Relaxed structures from a DFT study of these cases:
- the reaction O-H* + MoO2Cl2 → O-MoO2Cl* + HCl at a full inhibitor layer of acetic acid (bound by AcOH + OH* → C2H3O2* + H2O; 4.1 per nm²), less one molecule per cell, on amorphous TiO2 with 4.1 OH per nm²
- the reaction [C2H3O2]* + MoO2Cl2 → Cl* + [C2H3O2]MoO2Cl* at a full inhibitor layer of acetic acid (bound by AcOH + OH* → C2H3O2* + H2O; 4.1 per nm²), less one molecule per cell, on amorphous TiO2 with 4.1 OH per nm²
- the reaction [C2H3O2]* + MoO2Cl2 → Cl* + [C2H3O2]MoO2Cl* at a full inhibitor layer of acetic acid (bound by AcOH + OH* → C2H3O2* + H2O; 4.1 per nm²) on amorphous TiO2 with 4.1 OH per nm²
- MoO2Cl2 adsorbed on a full inhibitor layer of acetic acid (bound by AcOH + OH* → C2H3O2* + H2O; 4.1 per nm²) on amorphous TiO2 with 4.1 OH per nm²
- MoO2Cl2 adsorbed on a full inhibitor layer of acetic acid (bound by AcOH + OH* → C2H3O2* + H2O; 4.1 per nm²), less one molecule per cell, on amorphous TiO2 with 4.1 OH per nm²

They can include metastable forms and reference structures, such as a clean host or a free molecule. Learned potentials proposed many of the starting structures, and made any amorphous part.

A slab (C12Cl2H18MoO83Ti36), relaxed in r2SCAN+rVV10 with the first 47 atoms held:
152
Lattice="13 0 0 -6.5 11.2583 0 0 0 27.5" pbc="T T F"
O 7.145 3.862 6
O -3.152 5.491 6.403
O 4.19 3.112 6.476
O 3.922 0.177 6.751
Ti 8.773 4.061 6.781
O -2.293 8.465 6.923
O 9.6 2.466 7.042
Ti 5.65 3.967 7.069
Ti -2.344 6.75 7.476
Ti 3.905 1.723 7.724
O 5.365 5.664 7.66
Ti -2.189 10.043 7.885
O -0.652 6.258 7.987
Ti 9.406 1.253 8.396
O 8.118 4.448 8.43
O 4.618 8.38 8.356
O 4.009 11.092 8.418
O 5.609 2.754 8.466
O 7.615 0.843 8.588
O 2.293 1.978 8.579
O -0.467 9.516 8.633
O -3.709 9.711 8.83
Ti 5.281 6.845 9.042
O 4.681 0.531 9.054
O -3.212 6.684 9.059
O 7.301 7.459 9.077
O 1.489 4.777 9.332
O 6.505 10.214 9.357
Ti 4.756 9.804 9.48
Ti 6.247 1.338 9.596
Ti 8.244 5.801 9.605
Ti 0.101 5.889 9.558
Ti -5.105 9.102 9.731
O 9.809 2.031 9.945
O 3.756 6.204 9.909
Ti 1.299 1.832 10.098
Ti 0.307 9.35 10.187
O 2.165 9.78 10.227
O -0.526 1.768 10.281
O 6.402 5.481 10.282
O 0.693 7.411 10.531
Ti 2.87 4.807 10.566
O -1.097 5.112 10.661
O 4.293 3.589 10.766
O 5.373 8.192 10.752
O -0.17 11.157 10.923
O 1.778 0.325 10.963
O 8.948 4.971 11.125
Ti 10.96 1.415 11.192
O 6.761 2.587 11.188
O 4.354 10.734 11.241
O 1.832 3.089 11.311
O -1.359 8.936 11.298
O -4.36 8.698 11.389
Ti 5.786 4.276 11.455
Ti -2.418 4.83 11.851
Ti 2.646 10.2 11.929
O 1.957 5.512 12.095
O 8.823 0.779 12.218
O 10.84 2.937 12.247
O 4.688 5.756 12.297
Ti 1.57 7.331 12.277
O 3.156 8.154 12.285
Ti -2.834 8.527 12.288
O 0.928 9.325 12.336
Ti 5.159 7.687 12.424
O -2.455 6.695 12.497
Ti 2.318 0.2 12.731
Ti -0.682 10.362 12.681
Ti 7.472 1.838 12.785
O -2.587 10.53 12.788
O 6.848 7.234 12.985
Ti 1.812 3.51 13.165
O 6.084 4.047 13.418
O 6.295 0.693 13.481
O 5.531 9.301 13.517
O 11.419 0.941 13.59
O 2.274 1.786 13.591
O 0.152 3.728 13.664
O -5.185 10.383 13.678
O -2.292 4.678 13.784
O -3.721 8.148 14.034
Ti 7.446 8.58 14.038
O 3.015 10.026 13.996
Ti -1.453 2.849 14.109
Ti 4.61 5.169 14.07
O 1.259 7.378 14.128
O -0.894 9.048 14.111
O 8.162 2.705 14.293
O 3.103 4.295 14.286
Ti -3.022 6.309 14.327
O 4.255 7.079 14.38
Ti 4.771 10.659 14.534
O 8.358 5.595 14.794
Ti 2.898 8.4 14.909
Ti 7.183 4.273 15.135
Ti -0.274 7.849 15.278
O -0.061 2.085 15.524
O -1.707 6.789 15.478
O 10.519 2.864 15.59
O 5.703 5.455 15.631
O 5.799 2.747 15.737
O 6.866 8.079 15.728
H 3.99 1.076 15.821
H -1.415 10.926 15.803
O 6.217 11.126 15.772
O 4.301 8.979 15.94
C 0.281 0.998 16.016
O 10.084 0.283 16.114
C 6.041 1.561 16.069
Ti 8.896 2.256 16.105
Ti 5.306 7.331 16.132
O 1.401 9.173 16.089
C 4.882 0.635 16.258
O 7.218 1.099 16.274
O 2.902 6.89 16.426
O 0.723 6.496 16.608
H 2.084 0.154 16.723
O 8.074 3.699 16.676
O -3.519 9.333 16.726
C 1.915 6.195 16.841
C 1.411 0.966 16.993
H 1.935 1.917 17.002
O -0.538 8.898 17.007
C 0.652 9.297 17.128
H 4.724 0.465 17.327
H 3.14 4.514 17.332
C 10.185 0.449 17.381
H 1.383 4.292 17.631
C 2.219 4.987 17.671
O 9.53 1.418 17.873
H 5.479 10.663 17.859
H 1.014 0.745 17.987
Cl 8.902 6.392 18.024
O 5.376 7.152 17.972
Mo -3.977 8.622 18.175
H 4.024 9.835 18.299
C 4.484 10.825 18.265
H 1.488 10.859 18.267
C 1.155 9.83 18.407
O 7.53 9.267 18.599
H 2.358 5.317 18.704
H 2.005 9.221 18.727
C 4.719 7.117 19.124
H 0.366 9.796 19.152
O 3.677 7.71 19.312
H 4.522 11.247 19.266
H 5.627 5.293 19.76
Cl -2.531 9.234 19.794
C 5.417 6.286 20.161
H 6.383 6.744 20.386
H 4.818 6.221 21.065

A slab (C12Cl2H18MoO83Ti36), relaxed in r2SCAN+rVV10 with the first 47 atoms held:
152
Lattice="13 0 0 -6.5 11.2583 0 0 0 27.5" pbc="T T F"
O 7.145 3.862 6
O -3.152 5.491 6.403
O 4.19 3.112 6.476
O 3.922 0.177 6.751
Ti 8.773 4.061 6.781
O -2.293 8.465 6.923
O 9.6 2.466 7.042
Ti 5.65 3.967 7.069
Ti -2.344 6.75 7.476
Ti 3.905 1.723 7.724
O 5.365 5.664 7.66
Ti -2.189 10.043 7.885
O -0.652 6.258 7.987
Ti 9.406 1.253 8.396
O 8.118 4.448 8.43
O 4.618 8.38 8.356
O 4.009 11.092 8.418
O 5.609 2.754 8.466
O 7.615 0.843 8.588
O 2.293 1.978 8.579
O -0.467 9.516 8.633
O -3.709 9.711 8.83
Ti 5.281 6.845 9.042
O 4.681 0.531 9.054
O -3.212 6.684 9.059
O 7.301 7.459 9.077
O 1.489 4.777 9.332
O 6.505 10.214 9.357
Ti 4.756 9.804 9.48
Ti 6.247 1.338 9.596
Ti 8.244 5.801 9.605
Ti 0.101 5.889 9.558
Ti -5.105 9.102 9.731
O 9.809 2.031 9.945
O 3.756 6.204 9.909
Ti 1.299 1.832 10.098
Ti 0.307 9.35 10.187
O 2.165 9.78 10.227
O -0.526 1.768 10.281
O 6.402 5.481 10.282
O 0.693 7.411 10.531
Ti 2.87 4.807 10.566
O -1.097 5.112 10.661
O 4.293 3.589 10.766
O 5.373 8.192 10.752
O -0.17 11.157 10.923
O 1.778 0.325 10.963
O 8.949 4.965 11.122
Ti 10.96 1.412 11.19
O 6.762 2.587 11.185
O 4.356 10.732 11.241
O 1.829 3.09 11.309
O -1.361 8.934 11.299
O -4.364 8.699 11.391
Ti 5.785 4.277 11.455
Ti -2.418 4.825 11.85
Ti 2.648 10.186 11.926
O 1.956 5.509 12.097
O 8.825 0.769 12.223
O 10.842 2.931 12.249
O 3.158 8.149 12.235
O 4.687 5.765 12.297
Ti 1.576 7.334 12.278
Ti -2.837 8.527 12.287
O 0.928 9.322 12.334
Ti 5.156 7.694 12.425
O -2.465 6.692 12.493
Ti 2.318 0.201 12.732
Ti -0.683 10.36 12.683
Ti 7.474 1.83 12.778
O -2.588 10.527 12.788
O 6.845 7.24 12.993
Ti 1.808 3.515 13.164
O 6.076 4.053 13.414
O 6.293 0.691 13.479
O 5.531 9.305 13.524
O 11.411 0.934 13.603
O 2.279 1.789 13.585
O 0.149 3.723 13.669
O -5.183 10.387 13.689
O -2.296 4.675 13.784
O -3.718 8.152 14.038
Ti 7.449 8.583 14.046
O 3.013 9.993 14.004
Ti -1.457 2.844 14.114
Ti 4.6 5.18 14.068
O 1.273 7.391 14.136
O -0.885 9.054 14.117
O 8.158 2.706 14.283
O 3.097 4.299 14.287
Ti -3.028 6.307 14.322
O 4.242 7.09 14.388
Ti 4.762 10.653 14.542
O 8.354 5.593 14.79
Ti 2.886 8.403 14.97
Ti 7.174 4.272 15.125
Ti -0.273 7.844 15.277
O -0.055 2.075 15.525
O -1.704 6.784 15.464
O 10.516 2.857 15.594
O 5.7 5.454 15.625
O 5.788 2.744 15.726
O 6.876 8.081 15.741
H 3.981 1.063 15.802
H -1.422 10.916 15.811
O 6.201 11.119 15.79
C 0.279 0.987 16.02
O 4.309 8.977 15.967
O 10.056 0.279 16.113
C 6.029 1.558 16.056
Ti 8.882 2.253 16.095
Ti 5.32 7.329 16.131
O 1.418 9.173 16.145
C 4.872 0.631 16.249
O 7.207 1.095 16.258
O 2.897 6.866 16.451
O 0.714 6.482 16.6
O 8.06 3.695 16.668
H 2.04 0.085 16.786
C 1.902 6.165 16.835
H 1.991 1.87 16.937
O -3.475 9.272 16.916
C 1.414 0.951 16.992
O -0.55 8.887 16.997
C 0.631 9.293 17.157
H 4.707 0.476 17.32
H 3.128 4.48 17.314
C 10.14 0.441 17.382
H 1.362 4.223 17.513
C 2.184 4.926 17.627
O 9.489 1.413 17.87
H 5.429 10.67 17.863
H 1.006 0.835 18
Cl 9.114 6.25 18.048
O 5.38 7.129 17.969
H 3.983 9.819 18.298
C 4.431 10.815 18.27
H 1.409 10.866 18.321
Mo -3.731 8.46 18.362
C 1.082 9.835 18.453
H 2.262 5.21 18.68
H 1.928 9.238 18.804
C 4.656 6.997 19.077
H 0.264 9.789 19.167
O 3.681 7.677 19.311
O -2.417 8.798 19.349
H 4.462 11.236 19.272
Cl 7.445 9.294 19.396
H 5.276 4.994 19.462
C 5.197 5.942 19.997
H 6.211 6.217 20.295
H 4.564 5.839 20.874

A slab (C12Cl2H18MoO83Ti36), relaxed in r2SCAN+rVV10 with the first 47 atoms held:
152
Lattice="13 0 0 -6.5 11.2583 0 0 0 27.5" pbc="T T F"
O 7.145 3.862 6
O -3.152 5.491 6.403
O 4.19 3.112 6.476
O 3.922 0.177 6.751
Ti 8.773 4.061 6.781
O -2.293 8.465 6.923
O 9.6 2.466 7.042
Ti 5.65 3.967 7.069
Ti -2.344 6.75 7.476
Ti 3.905 1.723 7.724
O 5.365 5.664 7.66
Ti -2.189 10.043 7.885
O -0.652 6.258 7.987
Ti 9.406 1.253 8.396
O 8.118 4.448 8.43
O 4.618 8.38 8.356
O 4.009 11.092 8.418
O 5.609 2.754 8.466
O 7.615 0.843 8.588
O 2.293 1.978 8.579
O -0.467 9.516 8.633
O -3.709 9.711 8.83
Ti 5.281 6.845 9.042
O 4.681 0.531 9.054
O -3.212 6.684 9.059
O 7.301 7.459 9.077
O 1.489 4.777 9.332
O 6.505 10.214 9.357
Ti 4.756 9.804 9.48
Ti 6.247 1.338 9.596
Ti 8.244 5.801 9.605
Ti 0.101 5.889 9.558
Ti -5.105 9.102 9.731
O 9.809 2.031 9.945
O 3.756 6.204 9.909
Ti 1.299 1.832 10.098
Ti 0.307 9.35 10.187
O 2.165 9.78 10.227
O -0.526 1.768 10.281
O 6.402 5.481 10.282
O 0.693 7.411 10.531
Ti 2.87 4.807 10.566
O -1.097 5.112 10.661
O 4.293 3.589 10.766
O 5.373 8.192 10.752
O -0.17 11.157 10.923
O 1.778 0.325 10.963
O 8.949 4.97 11.124
Ti 10.96 1.413 11.191
O 6.761 2.587 11.186
O 4.355 10.733 11.241
O 1.83 3.089 11.31
O -1.359 8.935 11.3
O -4.364 8.695 11.389
Ti 5.785 4.276 11.455
Ti -2.417 4.828 11.85
Ti 2.647 10.191 11.927
O 1.956 5.509 12.097
O 8.821 0.772 12.222
O 10.841 2.934 12.247
O 3.156 8.148 12.25
O 4.687 5.76 12.298
Ti 1.571 7.333 12.281
Ti -2.836 8.526 12.285
O 0.928 9.323 12.336
Ti 5.153 7.689 12.423
O -2.455 6.694 12.495
Ti 2.321 0.203 12.731
Ti -0.682 10.361 12.684
Ti 7.472 1.835 12.783
O -2.587 10.526 12.788
O 6.844 7.235 12.986
Ti 1.811 3.515 13.164
O 6.081 4.049 13.416
O 6.292 0.694 13.48
O 5.531 9.302 13.518
O 11.415 0.937 13.594
O 2.279 1.789 13.588
O 0.152 3.725 13.666
O -5.184 10.386 13.676
O -2.292 4.677 13.784
O -3.72 8.148 14.031
Ti 7.448 8.582 14.032
O 3.015 10.004 14.001
Ti -1.454 2.847 14.11
Ti 4.607 5.175 14.071
O 1.264 7.387 14.135
O -0.884 9.059 14.124
O 8.161 2.704 14.291
O 3.101 4.298 14.289
Ti -3.023 6.309 14.324
O 4.247 7.086 14.387
Ti 4.768 10.656 14.536
O 8.358 5.593 14.789
Ti 2.892 8.403 14.952
Ti 7.182 4.271 15.13
Ti -0.273 7.85 15.283
O -0.058 2.081 15.525
O -1.707 6.791 15.473
O 10.519 2.859 15.59
O 5.704 5.455 15.629
O 5.797 2.746 15.735
O 6.877 8.079 15.729
H 3.986 1.078 15.828
H -1.421 10.926 15.803
O 6.212 11.123 15.773
C 0.279 0.993 16.018
O 4.306 8.978 15.957
O 10.077 0.279 16.114
C 6.038 1.56 16.067
Ti 8.893 2.254 16.104
Ti 5.32 7.332 16.129
O 1.404 9.172 16.122
C 4.88 0.635 16.26
O 7.216 1.096 16.27
O 2.897 6.875 16.445
O 0.715 6.488 16.606
H 2.085 0.151 16.714
O 8.072 3.698 16.673
O -3.509 9.33 16.729
C 1.905 6.175 16.838
C 1.407 0.956 16.996
H 1.927 1.909 17.019
O -0.543 8.889 17.022
C 0.642 9.296 17.152
H 4.726 0.464 17.33
H 3.118 4.476 17.293
C 10.176 0.444 17.381
H 1.358 4.253 17.568
C 2.195 4.943 17.637
O 9.521 1.414 17.872
H 5.465 10.647 17.853
H 1.012 0.716 17.986
Cl 8.889 6.392 18.024
O 5.375 7.151 17.968
Mo -3.983 8.623 18.174
H 4.01 9.835 18.319
C 4.475 10.822 18.267
H 1.468 10.867 18.285
C 1.133 9.841 18.432
O 7.525 9.278 18.583
H 2.323 5.242 18.682
H 1.98 9.236 18.766
C 4.662 7.019 19.082
H 0.336 9.814 19.17
O 3.671 7.678 19.313
H 4.527 11.256 19.263
H 5.33 5.037 19.486
Cl -2.546 9.227 19.804
C 5.231 5.988 20.012
H 6.239 6.287 20.305
H 4.603 5.88 20.892

A slab (C12H18O81Ti36), relaxed in r2SCAN+rVV10 with the first 47 atoms held:
147
Lattice="13 0 0 -6.5 11.2583 0 0 0 27.5" pbc="T T F"
O 7.145 3.862 6
O -3.152 5.491 6.403
O 4.19 3.112 6.476
O 3.922 0.177 6.751
Ti 8.773 4.061 6.781
O -2.293 8.465 6.923
O 9.6 2.466 7.042
Ti 5.65 3.967 7.069
Ti -2.344 6.75 7.476
Ti 3.905 1.723 7.724
O 5.365 5.664 7.66
Ti -2.189 10.043 7.885
O -0.652 6.258 7.987
Ti 9.406 1.253 8.396
O 8.118 4.448 8.43
O 4.618 8.38 8.356
O 4.009 11.092 8.418
O 5.609 2.754 8.466
O 7.615 0.843 8.588
O 2.293 1.978 8.579
O -0.467 9.516 8.633
O -3.709 9.711 8.83
Ti 5.281 6.845 9.042
O 4.681 0.531 9.054
O -3.212 6.684 9.059
O 7.301 7.459 9.077
O 1.489 4.777 9.332
O 6.505 10.214 9.357
Ti 4.756 9.804 9.48
Ti 6.247 1.338 9.596
Ti 8.244 5.801 9.605
Ti 0.101 5.889 9.558
Ti -5.105 9.102 9.731
O 9.809 2.031 9.945
O 3.756 6.204 9.909
Ti 1.299 1.832 10.098
Ti 0.307 9.35 10.187
O 2.165 9.78 10.227
O -0.526 1.768 10.281
O 6.402 5.481 10.282
O 0.693 7.411 10.531
Ti 2.87 4.807 10.566
O -1.097 5.112 10.661
O 4.293 3.589 10.766
O 5.373 8.192 10.752
O -0.17 11.157 10.923
O 1.778 0.325 10.963
O 8.951 4.967 11.122
Ti 10.96 1.415 11.192
O 6.763 2.587 11.189
O 4.354 10.734 11.239
O 1.828 3.09 11.312
O -1.358 8.935 11.302
O -4.365 8.703 11.394
Ti 5.786 4.276 11.456
Ti -2.417 4.828 11.853
Ti 2.647 10.193 11.926
O 1.956 5.508 12.098
O 8.824 0.776 12.224
O 3.155 8.147 12.249
O 10.849 2.935 12.251
O 4.685 5.754 12.298
Ti 1.572 7.332 12.279
Ti -2.834 8.529 12.287
O 0.928 9.323 12.334
Ti 5.154 7.685 12.42
O -2.464 6.695 12.494
Ti 2.325 0.205 12.728
Ti -0.678 10.363 12.686
Ti 7.478 1.841 12.788
O -2.583 10.53 12.788
O 6.847 7.23 12.973
Ti 1.818 3.515 13.167
O 6.091 4.053 13.419
O 6.3 0.697 13.481
O 5.532 9.302 13.503
O 11.421 0.937 13.595
O 2.295 1.791 13.586
O 0.162 3.72 13.688
O -5.18 10.393 13.68
O -2.291 4.677 13.786
O -3.711 8.162 14.041
Ti 7.449 8.582 14.016
O 3.011 10.001 13.995
Ti -1.444 2.841 14.115
Ti 4.615 5.174 14.073
O 1.265 7.387 14.133
O -0.881 9.063 14.124
O 8.171 2.71 14.297
O 3.108 4.297 14.289
Ti -3.019 6.312 14.326
O 4.254 7.084 14.383
Ti 4.762 10.648 14.526
O 8.361 5.606 14.8
Ti 2.893 8.397 14.948
Ti 7.191 4.281 15.139
Ti -0.27 7.851 15.285
O -0.02 2.044 15.534
O -1.699 6.79 15.466
O 10.541 2.852 15.599
O 5.709 5.456 15.633
H 4.019 1.054 15.716
O 5.806 2.756 15.742
O 6.871 8.092 15.702
H -1.381 10.91 15.829
O 6.203 11.09 15.77
O 4.304 8.98 15.948
C 0.305 0.943 16.005
O 10.075 0.276 16.109
C 6.047 1.566 16.06
Ti 8.902 2.263 16.107
Ti 5.332 7.339 16.124
O 1.413 9.169 16.124
C 4.885 0.638 16.224
O 7.223 1.103 16.272
O 2.9 6.864 16.439
O 0.717 6.485 16.595
O 8.09 3.708 16.677
C 1.905 6.157 16.812
H -4.491 11.199 16.799
H 2.093 1.733 16.866
C 1.451 0.862 16.965
O -0.543 8.902 17.013
C 0.645 9.296 17.15
H 4.663 0.526 17.289
H 3.156 4.488 17.292
C 10.171 0.435 17.375
H 1.391 4.174 17.374
C 2.184 4.894 17.567
O 9.521 1.406 17.872
H 5.461 10.652 17.856
H 1.048 0.828 17.981
O 5.376 7.183 17.968
H 4.009 9.812 18.292
C 4.464 10.805 18.263
H 1.473 10.857 18.299
C 1.133 9.83 18.436
H 2.186 5.132 18.634
H 1.976 9.219 18.77
C 4.611 6.941 19.03
H 5.175 4.891 19.188
H 0.334 9.8 19.171
O 3.65 7.621 19.315
H 4.495 11.227 19.264
C 5.089 5.767 19.834
H 6.091 5.975 20.21
H 4.413 5.571 20.662

A slab (C12H18O81Ti36), relaxed in r2SCAN+rVV10 with the first 47 atoms held:
147
Lattice="13 0 0 -6.5 11.2583 0 0 0 27.5" pbc="T T F"
O 7.145 3.862 6
O -3.152 5.491 6.403
O 4.19 3.112 6.476
O 3.922 0.177 6.751
Ti 8.773 4.061 6.781
O -2.293 8.465 6.923
O 9.6 2.466 7.042
Ti 5.65 3.967 7.069
Ti -2.344 6.75 7.476
Ti 3.905 1.723 7.724
O 5.365 5.664 7.66
Ti -2.189 10.043 7.885
O -0.652 6.258 7.987
Ti 9.406 1.253 8.396
O 8.118 4.448 8.43
O 4.618 8.38 8.356
O 4.009 11.092 8.418
O 5.609 2.754 8.466
O 7.615 0.843 8.588
O 2.293 1.978 8.579
O -0.467 9.516 8.633
O -3.709 9.711 8.83
Ti 5.281 6.845 9.042
O 4.681 0.531 9.054
O -3.212 6.684 9.059
O 7.301 7.459 9.077
O 1.489 4.777 9.332
O 6.505 10.214 9.357
Ti 4.756 9.804 9.48
Ti 6.247 1.338 9.596
Ti 8.244 5.801 9.605
Ti 0.101 5.889 9.558
Ti -5.105 9.102 9.731
O 9.809 2.031 9.945
O 3.756 6.204 9.909
Ti 1.299 1.832 10.098
Ti 0.307 9.35 10.187
O 2.165 9.78 10.227
O -0.526 1.768 10.281
O 6.402 5.481 10.282
O 0.693 7.411 10.531
Ti 2.87 4.807 10.566
O -1.097 5.112 10.661
O 4.293 3.589 10.766
O 5.373 8.192 10.752
O -0.17 11.157 10.923
O 1.778 0.325 10.963
O 8.952 4.972 11.126
Ti 10.96 1.425 11.196
O 6.764 2.583 11.183
O 4.349 10.741 11.241
O 1.828 3.091 11.311
O -1.358 8.938 11.3
Ti 5.791 4.271 11.449
O -4.357 8.71 11.394
Ti -2.415 4.837 11.859
Ti 2.641 10.231 11.93
O 1.959 5.511 12.094
O 8.824 0.807 12.209
O 10.855 2.944 12.254
O 4.697 5.742 12.289
Ti 1.564 7.327 12.271
Ti -2.829 8.534 12.296
O 0.929 9.33 12.337
Ti 5.17 7.675 12.422
O 3.154 8.165 12.362
O -2.457 6.703 12.502
Ti 2.319 0.198 12.729
Ti -0.676 10.368 12.681
Ti 7.474 1.863 12.796
O -2.581 10.539 12.79
O 6.86 7.228 12.973
Ti 1.822 3.509 13.168
O 6.114 4.039 13.408
O 6.31 0.7 13.481
O 5.535 9.297 13.5
O 11.44 0.948 13.599
O 2.289 1.783 13.585
O 0.17 3.725 13.693
O -5.183 10.389 13.692
O -2.282 4.687 13.792
O -3.714 8.164 14.05
Ti 7.448 8.579 14.03
O 3.02 10.077 13.973
Ti -1.433 2.842 14.122
Ti 4.635 5.152 14.063
O 1.237 7.354 14.103
O -0.9 9.047 14.106
O 8.183 2.719 14.304
O 3.122 4.283 14.279
Ti -3.008 6.318 14.341
O 4.27 7.051 14.354
Ti 4.774 10.653 14.531
O 8.374 5.62 14.826
Ti 2.923 8.386 14.798
Ti 7.202 4.288 15.148
Ti -0.266 7.86 15.278
O -0.017 2.042 15.54
O -1.701 6.804 15.495
O 10.547 2.868 15.603
O 5.717 5.452 15.627
H 4.053 1.023 15.658
O 5.817 2.756 15.734
O 6.85 8.081 15.71
O 6.197 11.091 15.796
O 4.289 8.988 15.876
H -1.343 10.894 15.875
C 0.317 0.94 16.004
O 1.41 9.173 15.97
O 10.084 0.299 16.137
C 6.06 1.567 16.058
Ti 8.912 2.275 16.116
Ti 5.299 7.341 16.131
C 4.902 0.636 16.216
O 7.237 1.111 16.28
O 2.92 6.931 16.399
O 0.751 6.484 16.58
O 8.092 3.72 16.687
H -4.449 11.191 16.722
H 2.142 1.726 16.777
C 1.949 6.201 16.802
C 1.505 0.856 16.911
H 3.017 4.383 17.015
O -0.455 8.923 17.028
C 0.75 9.285 17.067
H 4.638 0.573 17.275
C 10.211 0.5 17.393
C 2.299 4.975 17.586
H 1.407 4.392 17.799
H 1.159 0.826 17.948
O 9.536 1.457 17.885
H 8.081 6.781 17.859
H 4.826 9.987 17.883
O 5.411 7.211 17.96
C 1.381 9.778 18.308
H 1.418 10.869 18.262
C 4.594 10.965 18.287
H 12.028 0.257 18.414
H 2.4 9.397 18.374
H 2.79 5.274 18.514
H 7.235 5.522 18.729
C 7.551 6.564 18.79
C 6.362 7.471 18.89
H 0.793 9.477 19.17
H 4.138 10.893 19.272
H 8.216 6.718 19.635
O 6.216 8.352 19.695

A slab (C12Cl2H18MoO83Ti36), relaxed in r2SCAN+rVV10 with the first 47 atoms held:
152
Lattice="13 0 0 -6.5 11.2583 0 0 0 27.5" pbc="T T F"
O 7.145 3.862 6
O -3.152 5.491 6.403
O 4.19 3.112 6.476
O 3.922 0.177 6.751
Ti 8.773 4.061 6.781
O -2.293 8.465 6.923
O 9.6 2.466 7.042
Ti 5.65 3.967 7.069
Ti -2.344 6.75 7.476
Ti 3.905 1.723 7.724
O 5.365 5.664 7.66
Ti -2.189 10.043 7.885
O -0.652 6.258 7.987
Ti 9.406 1.253 8.396
O 8.118 4.448 8.43
O 4.618 8.38 8.356
O 4.009 11.092 8.418
O 5.609 2.754 8.466
O 7.615 0.843 8.588
O 2.293 1.978 8.579
O -0.467 9.516 8.633
O -3.709 9.711 8.83
Ti 5.281 6.845 9.042
O 4.681 0.531 9.054
O -3.212 6.684 9.059
O 7.301 7.459 9.077
O 1.489 4.777 9.332
O 6.505 10.214 9.357
Ti 4.756 9.804 9.48
Ti 6.247 1.338 9.596
Ti 8.244 5.801 9.605
Ti 0.101 5.889 9.558
Ti -5.105 9.102 9.731
O 9.809 2.031 9.945
O 3.756 6.204 9.909
Ti 1.299 1.832 10.098
Ti 0.307 9.35 10.187
O 2.165 9.78 10.227
O -0.526 1.768 10.281
O 6.402 5.481 10.282
O 0.693 7.411 10.531
Ti 2.87 4.807 10.566
O -1.097 5.112 10.661
O 4.293 3.589 10.766
O 5.373 8.192 10.752
O -0.17 11.157 10.923
O 1.778 0.325 10.963
O 8.963 4.947 11.103
Ti 10.962 1.393 11.183
O 6.756 2.576 11.174
O -1.389 8.926 11.22
O 4.356 10.715 11.237
O 1.823 3.095 11.308
O -4.33 8.684 11.414
Ti 5.772 4.28 11.464
Ti -2.42 4.81 11.853
Ti 2.656 10.13 11.93
O 1.933 5.52 12.107
O 3.136 8.141 12.147
O 8.826 0.716 12.241
O 10.857 2.903 12.241
O 4.639 5.769 12.304
Ti 1.569 7.342 12.311
Ti -2.769 8.459 12.303
O 0.907 9.339 12.337
Ti 5.123 7.692 12.417
O -2.449 6.633 12.537
Ti -0.722 10.416 12.591
Ti 2.31 0.204 12.724
Ti 7.473 1.784 12.748
O -2.587 10.569 12.736
O 6.818 7.212 12.925
Ti 1.776 3.518 13.168
O 5.976 4.019 13.393
O 6.282 0.661 13.487
O 5.543 9.288 13.481
O 11.422 0.887 13.582
O 2.259 1.79 13.581
O 0.118 3.717 13.678
O -5.154 10.359 13.687
O -2.37 4.597 13.799
Ti 7.517 8.537 13.938
O -1.087 8.914 13.865
Ti -1.46 2.77 14.104
Ti 4.513 5.221 14.082
O -3.677 8.053 14.084
O 3.017 9.884 14.095
O 8.118 2.658 14.239
O 1.316 7.51 14.2
O 3.027 4.31 14.316
O 8.234 5.515 14.438
Ti -3.095 6.177 14.405
O 4.163 7.096 14.466
Ti 4.791 10.595 14.534
Ti 7.107 4.227 15.026
Ti -0.256 8.058 15.125
O -1.202 6.477 15.175
Ti 2.891 8.489 15.305
H 4.011 0.992 15.477
O -0.026 2.015 15.507
O 10.478 2.767 15.549
O 5.709 5.441 15.578
O 5.731 2.757 15.677
O 7.034 8.044 15.651
O 6.211 11.065 15.776
H -1.409 10.884 15.885
C 0.316 0.92 15.983
C 5.976 1.571 15.996
O 4.515 8.973 15.953
O 0.892 9.426 15.982
O 10.064 0.253 16.126
C 4.812 0.645 16.127
Ti 8.831 2.25 16.083
Ti 5.493 7.317 16.071
O 7.151 1.123 16.234
O -3.123 5.766 16.49
O 2.706 6.746 16.509
O 8.035 3.733 16.576
H -4.433 11.198 16.674
H 2.114 1.729 16.803
C 1.496 0.841 16.899
O 0.545 6.721 16.919
C 1.72 6.193 17.036
Cl -1.828 8.548 17.008
H 1.62 4.104 17.114
O -0.882 4.343 17.102
Mo -1.488 5.904 17.075
H 4.451 0.667 17.159
C 1.346 9.573 17.202
C 10.173 0.495 17.376
O 2.492 9.145 17.378
O 9.442 1.43 17.838
C 1.913 4.92 17.782
H 5.064 10.186 17.847
H 1.139 0.751 17.928
O 5.549 7.126 17.885
H 2.961 4.811 18.047
H -0.377 10.583 17.971
H 8.268 7.322 18.061
C 0.585 10.218 18.297
C 4.589 11.044 18.303
H 11.836 0.507 18.646
H 1.269 4.872 18.658
H 7.628 5.812 18.678
H 1.191 11.034 18.691
C 7.701 6.88 18.886
C 6.342 7.512 18.917
H 0.452 9.479 19.09
H 4.028 10.733 19.183
Cl -1.575 6.26 19.333
O 5.947 8.29 19.744
H 8.222 7.062 19.822
